Relaxed surfaces of AlRhFe2Pt2 (P2/m)

Miller indices refer to the conventional cell with roughly a = 4.5 Å, b = 2.8 Å, c = 6.6 Å, beta = 98.0°. A slab's termination, or an adsorbate's site, needn't be the most stable one. Unless it was free, the lattice is the bulk crystal's, which may come from another functional.

A (001) slab (2 Al, 4 Fe, 4 Pt and 2 Rh atoms, net moment 15.5 μB), relaxed in r2SCAN:
12
Lattice="2.9011 0 0 0 4.394 0 0 0 25.3541" pbc="T T F"
Fe 0 2.234 7.243
Pt 1.451 0.039 7.39
Al 0 0.042 9.407
Rh 1.451 2.247 9.431
Pt 1.451 0.139 11.476
Fe 0 2.331 11.699
Fe 0 0.872 13.655
Pt 1.451 3.065 13.878
Rh 1.451 0.957 15.923
Al 0 3.161 15.947
Pt 1.451 3.165 17.964
Fe 0 0.97 18.111

A (111) slab (5 Al, 10 Fe, 10 Pt and 5 Rh atoms, net moment 37.8 μB), relaxed in r2SCAN:
30
Lattice="5.2653 0 0 0.6053 7.189 0 0 0 23.3793" pbc="T T F"
Fe 1.602 4.752 7.246
Al 3.426 2.109 7.271
Pt 4.295 4.522 7.268
Rh 0.734 2.18 7.446
Fe 5.591 6.883 7.352
Pt 2.983 7.006 7.476
Pt 2.569 3.41 9.364
Fe 5.186 3.582 9.439
Al 1.68 1.049 9.499
Rh 4.301 1.061 9.53
Fe 3.946 5.721 9.535
Pt 1.295 5.889 9.629
Pt 0.916 2.344 11.546
Fe 3.536 2.538 11.639
Al 0 0 11.69
Rh 2.633 0 11.69
Fe 2.335 4.651 11.74
Pt 4.955 4.845 11.833
Pt 4.575 1.3 13.75
Fe 1.925 1.468 13.844
Rh 1.569 6.128 13.85
Fe 0.685 3.607 13.94
Al 4.19 6.14 13.881
Pt 3.302 3.779 14.015
Pt 2.888 0.183 15.903
Rh 5.136 5.009 15.933
Fe 0.28 0.306 16.027
Fe 4.269 2.438 16.133
Pt 1.576 2.667 16.112
Al 2.444 5.08 16.109

A (100) slab (3 Al, 6 Fe, 6 Pt and 3 Rh atoms, net moment 22.8 μB), relaxed in r2SCAN with the first 6 atoms held:
18
Lattice="2.9011 0 0 0 6.6054 0 0 0 26.1809" pbc="T T F"
Pt 1.451 2.794 11.492
Al 0 0.792 11.999
Pt 1.451 5.395 12.505
Fe 0 3.387 13.631
Rh 1.451 1.188 14.16
Fe 0 5.594 14.689
Pt 1.451 1.903 7.268
Al 0 6.565 7.782
Pt 1.451 4.534 8.159
Fe 0 2.533 9.274
Rh 1.451 0.359 9.932
Fe 0 4.763 10.314
Pt 1.451 3.616 15.786
Al 0 1.555 16.245
Pt 1.451 6.117 16.918
Fe 0 4.193 18.034
Rh 1.451 2.078 18.241
Fe 0 0.105 18.962
